Relaxed surfaces of Sc2Hf3N4 (P-3m1)

Miller indices refer to the conventional cell with roughly a = 3.2 Å, c = 13.0 Å. A slab's termination, or an adsorbate's site, needn't be the most stable one. Unless it was free, the lattice is the bulk crystal's, which may come from another functional.

A (0001) slab with Hf2N2Sc2 beyond the crystal's formula (Hf5N6Sc4), relaxed in r2SCAN:
15
Lattice="3.1994 0 0 -1.5997 2.7708 0 0 0 35.6478" pbc="T T F"
Sc 0 1.847 7.539
N 0 0 8.733
Hf 1.6 0.924 10.041
Hf 0 1.847 12.637
N 0 0 13.921
Sc 1.6 0.924 15.186
N 0 1.847 16.576
Hf 0 0 17.824
N 1.6 0.924 19.072
Sc 0 1.847 20.462
N 0 0 21.727
Hf 1.6 0.924 23.011
Hf 0 1.847 25.607
N 0 0 26.914
Sc 1.6 0.924 28.109

A (0001) slab with HfN2Sc2 beyond the crystal's formula (Hf4N6Sc4), relaxed in r2SCAN:
14
Lattice="3.1994 0 0 -1.5997 2.7708 0 0 0 33.2499" pbc="T T F"
Sc 1.6 0.924 7.577
N 0 1.847 8.863
Hf 0 0 10.122
N 1.6 0.924 11.411
Sc 0 1.847 12.768
N 0 0 14.032
Hf 1.6 0.924 15.353
Hf 0 1.847 17.897
N 0 0 19.218
Sc 1.6 0.924 20.482
N 0 1.847 21.839
Hf 0 0 23.128
N 1.6 0.924 24.387
Sc 0 1.847 25.673
